Relaxed surfaces of MgSe (Fm-3m)

Miller indices refer to the conventional cell with roughly a = 5.5 Å. A slab's termination, or an adsorbate's site, needn't be the most stable one. Unless it was free, the lattice is the bulk crystal's, which may come from another functional.

A (100) slab (3 Mg and 3 Se atoms), relaxed in r2SCAN:
6
Lattice="3.8699 0 0 0 3.8699 0 0 0 19.7929" pbc="T T F"
Se 1.935 1.935 7.091
Mg 0 0 7.282
Se 0 0 9.896
Mg 1.935 1.935 9.896
Mg 0 0 12.511
Se 1.935 1.935 12.702

A (100) slab with H added as an adsorbate (1 H, 6 Mg and 6 Se atoms, net moment 1 μB), relaxed in r2SCAN with the first 8 atoms held:
13
Lattice="3.8699 3.8699 0 -3.8699 3.8699 0 0 0 19.7929" pbc="T T F"
Se -1.935 1.935 5.841
Se 1.935 1.935 5.841
Mg 0 0 6.032
Mg 0 3.87 6.032
Se 0 0 8.646
Mg -1.935 1.935 8.646
Mg 1.935 1.935 8.646
Se 0 3.87 8.646
Mg -0.012 3.857 11.255
Mg 0 7.737 11.334
Se 1.923 5.793 11.39
Se 1.903 1.903 11.488
H 3.053 3.057 12.902

A (100) slab with H added as an adsorbate (1 H, 6 Mg and 6 Se atoms), relaxed in r2SCAN with the first 8 atoms held:
13
Lattice="3.8699 3.8699 0 -3.8699 3.8699 0 0 0 19.7929" pbc="T T F"
Se -1.935 1.935 5.841
Se 1.935 1.935 5.841
Mg 0 0 6.032
Mg 0 3.87 6.032
Se 0 0 8.646
Mg -1.935 1.935 8.646
Mg 1.935 1.935 8.646
Se 0 3.87 8.646
H 0.002 1.944 8.652
Mg -0.007 3.879 11.325
Mg -0.007 7.719 11.314
Se 1.92 1.928 11.439
Se 1.938 5.798 11.432

A (100) slab (6 Mg and 6 Se atoms), relaxed in r2SCAN+rVV10:
12
Lattice="3.8575 0 0 0 3.8575 0 0 0 27.9583" pbc="T T F"
Se 1.929 1.929 7.064
Mg 0 0 7.31
Mg 1.929 1.929 9.803
Se 0 0 9.924
Se 1.929 1.929 12.594
Mg 0 0 12.655
Mg 1.929 1.929 15.303
Se 0 0 15.364
Se 1.929 1.929 18.034
Mg 0 0 18.155
Mg 1.929 1.929 20.648
Se 0 0 20.894

A (310) slab (30 Mg and 30 Se atoms), relaxed in r2SCAN+rVV10:
60
Lattice="5.4553 0 0 0 17.2512 0 0 0 27.2584" pbc="T T F"
Se 2.728 0.236 7.047
Mg 0 0.345 7.403
Se 0 11.347 7.88
Se 0 2.79 8.015
Mg 2.728 2.6 8.18
Mg 2.728 11.479 8.22
Se 2.728 5.201 8.847
Se 2.728 13.907 8.864
Mg 0 13.69 9.021
Mg 0 5.182 9.102
Mg 2.728 16.487 9.538
Se 0 7.734 9.651
Se 0 16.37 9.679
Mg 2.728 7.61 9.911
Mg 0 10.334 10.374
Se 2.728 10.27 10.5
Mg 0 1.782 10.6
Se 2.728 1.731 10.676
Mg 2.728 13.017 11.433
Mg 2.728 4.332 11.473
Se 0 12.924 11.508
Se 0 4.301 11.569
Mg 0 6.968 12.246
Se 2.728 15.561 12.301
Se 2.728 6.882 12.402
Mg 0 15.518 12.39
Se 0 9.508 13.121
Se 0 0.857 13.221
Mg 2.728 0.878 13.217
Mg 2.728 9.509 13.152
Mg 0 12.06 14.041
Se 2.728 12.081 14.037
Mg 0 3.429 14.107
Se 2.728 3.43 14.137
Se 0 6.056 14.857
Mg 2.728 14.672 14.868
Mg 2.728 5.97 15.012
Se 0 14.628 14.957
Se 2.728 8.638 15.689
Se 2.728 0.014 15.75
Mg 0 8.606 15.786
Mg 0 17.172 15.825
Se 0 11.208 16.582
Mg 2.728 11.156 16.658
Se 0 2.668 16.758
Mg 2.728 2.605 16.884
Mg 0 5.328 17.348
Se 2.728 5.204 17.607
Se 2.728 13.819 17.579
Mg 0 13.703 17.721
Mg 2.728 7.756 18.156
Mg 2.728 16.5 18.237
Se 0 7.738 18.411
Se 0 16.283 18.394
Mg 0 1.46 19.039
Mg 0 10.339 19.078
Se 2.728 10.149 19.243
Se 2.728 1.592 19.379
Mg 2.728 12.594 19.856
Se 0 12.703 20.211

A (511) slab (30 Mg and 30 Se atoms), relaxed in r2SCAN+rVV10:
60
Lattice="7.715 0 0 -1.9287 10.022 0 0 0 30.0681" pbc="T T F"
Se 3.858 1.164 6.929
Mg 2.19 2.83 7.863
Mg 5.516 2.839 7.862
Se -0.005 4.338 8.023
Se 3.845 4.787 8.199
Mg 1.909 6.395 8.927
Mg 5.815 6.367 8.909
Se -0.015 8.161 9.156
Se 3.891 8.243 9.213
Mg 3.873 0.078 9.286
Mg 5.779 9.927 9.974
Se 1.904 1.805 10.271
Se 5.794 1.848 10.289
Mg -0.007 3.7 10.719
Mg 3.871 3.779 10.827
Se 1.905 5.546 11.387
Se 5.814 5.573 11.395
Mg 0.034 7.478 11.843
Mg 3.826 7.481 11.827
Se 1.923 9.29 12.413
Se 5.795 9.281 12.468
Mg 5.753 1.11 12.949
Mg 1.959 1.109 12.963
Se 0.002 2.966 13.431
Se 3.853 2.986 13.431
Mg 1.91 4.827 14.014
Mg 5.804 4.829 14.024
Se -0.002 6.681 14.505
Se 3.86 6.67 14.477
Mg 1.929 8.537 15.034
Mg 5.786 8.537 15.034
Se 1.926 0.383 15.592
Se 5.788 0.372 15.563
Mg -0.018 2.224 16.044
Mg 3.876 2.225 16.054
Se 1.933 4.066 16.637
Se 5.785 4.086 16.637
Mg 0.034 5.943 17.119
Mg 3.827 5.943 17.106
Se 5.778 7.793 17.6
Se 1.935 7.785 17.655
Mg 0.031 9.593 18.241
Mg 3.824 9.597 18.225
Se -0.028 1.48 18.673
Se 3.881 1.507 18.681
Mg 1.915 3.273 19.241
Mg 5.793 3.352 19.349
Se -0.007 5.205 19.779
Se 3.883 5.247 19.797
Mg 5.794 7.148 20.094
Mg 1.913 6.975 20.782
Se -0.033 8.831 20.856
Se 3.872 8.913 20.912
Mg 3.877 0.658 21.141
Mg -0.028 0.685 21.159
Se 1.941 2.266 21.869
Se 5.791 2.714 22.045
Mg 0.27 4.214 22.206
Mg 3.597 4.222 22.205
Se 1.928 5.888 23.139

A (310) slab (15 Mg and 15 Se atoms), relaxed in r2SCAN+rVV10:
30
Lattice="5.4553 0 0 0 8.6256 0 0 0 26.3958" pbc="T T F"
Se 2.728 0.185 7.038
Mg 0 0.31 7.364
Se 0 2.75 7.99
Mg 2.728 2.559 8.169
Se 2.728 5.151 8.835
Mg 0 5.116 9.088
Mg 2.728 7.758 9.519
Se 0 7.735 9.657
Mg 0 1.782 10.583
Se 2.728 1.7 10.659
Mg 2.728 4.345 11.448
Se 0 4.311 11.55
Mg 0 6.936 12.314
Se 2.728 6.914 12.286
Se 0 0.863 13.198
Mg 2.728 0.863 13.198
Mg 0 3.415 14.082
Se 2.728 3.437 14.11
Se 0 6.04 14.846
Mg 2.728 6.006 14.948
Se 2.728 0.025 15.737
Mg 0 8.569 15.813
Se 0 2.616 16.739
Mg 2.728 2.593 16.877
Mg 0 5.234 17.308
Se 2.728 5.199 17.561
Mg 2.728 7.791 18.226
Se 0 7.601 18.406
Mg 0 1.415 19.032
Se 2.728 1.54 19.358

A (110) slab (16 Mg and 16 Se atoms), relaxed in r2SCAN+rVV10:
32
Lattice="5.4553 0 0 0 7.715 0 0 0 29.7499" pbc="T T F"
Se 2.728 0 7.158
Mg 0 0 7.521
Se 0 1.979 9.091
Se 0 5.736 9.091
Mg 2.728 1.725 9.159
Mg 2.728 5.99 9.159
Se 2.728 3.857 10.879
Mg 0 0 10.971
Mg 0 3.857 10.994
Se 2.728 0 11.147
Se 0 1.942 12.945
Se 0 5.773 12.945
Mg 2.728 1.98 12.957
Mg 2.728 5.735 12.957
Mg 0 0 14.861
Se 2.728 0 14.889
Mg 0 3.857 14.889
Se 2.728 3.857 14.861
Se 0 1.916 16.805
Mg 2.728 1.878 16.793
Se 0 5.799 16.805
Mg 2.728 5.837 16.793
Se 2.728 3.857 18.603
Mg 0 0 18.756
Mg 0 3.857 18.779
Se 2.728 0 18.871
Mg 2.728 2.133 20.591
Mg 2.728 5.582 20.591
Se 0 1.879 20.659
Se 0 5.836 20.659
Mg 0 3.857 22.229
Se 2.728 3.857 22.592

A (311) slab (18 Mg and 18 Se atoms), relaxed in r2SCAN+rVV10:
36
Lattice="6.6814 0 0 2.2271 7.3865 0 0 0 29.1235" pbc="T T F"
Se 7.121 3.935 6.972
Mg 1.362 1.898 8.169
Mg 2.361 5.069 8.169
Se 4.359 6.77 8.588
Se 3.598 2.929 8.901
Mg 5.791 4.37 9.138
Mg 4.39 0.653 9.84
Se 6.717 1.988 10.443
Se 7.752 5.738 10.389
Mg 3.373 7.021 11.173
Mg 2.322 3.335 11.291
Se 4.457 4.728 12.103
Se 3.339 0.974 12.166
Mg 5.577 2.381 12.929
Mg 6.674 6.014 12.952
Se 6.676 0.004 13.716
Se 1.118 3.691 13.693
Mg 2.227 1.343 14.562
Mg 3.341 5.036 14.562
Se 4.46 2.682 15.407
Se 5.564 6.381 15.43
Mg 5.559 0.305 16.195
Mg 6.688 4.059 16.171
Se 1.115 1.712 16.957
Se 2.224 5.344 17.02
Mg 4.36 6.738 17.832
Mg 3.308 3.052 17.95
Se 4.418 0.698 18.681
Se 5.61 4.335 18.735
Mg 6.745 2.033 19.283
Mg 7.572 5.702 19.985
Se 3.083 7.144 20.223
Se 2.323 3.303 20.536
Mg 3.092 0.788 20.954
Mg 4.321 5.004 20.954
Se 6.242 6.138 22.151
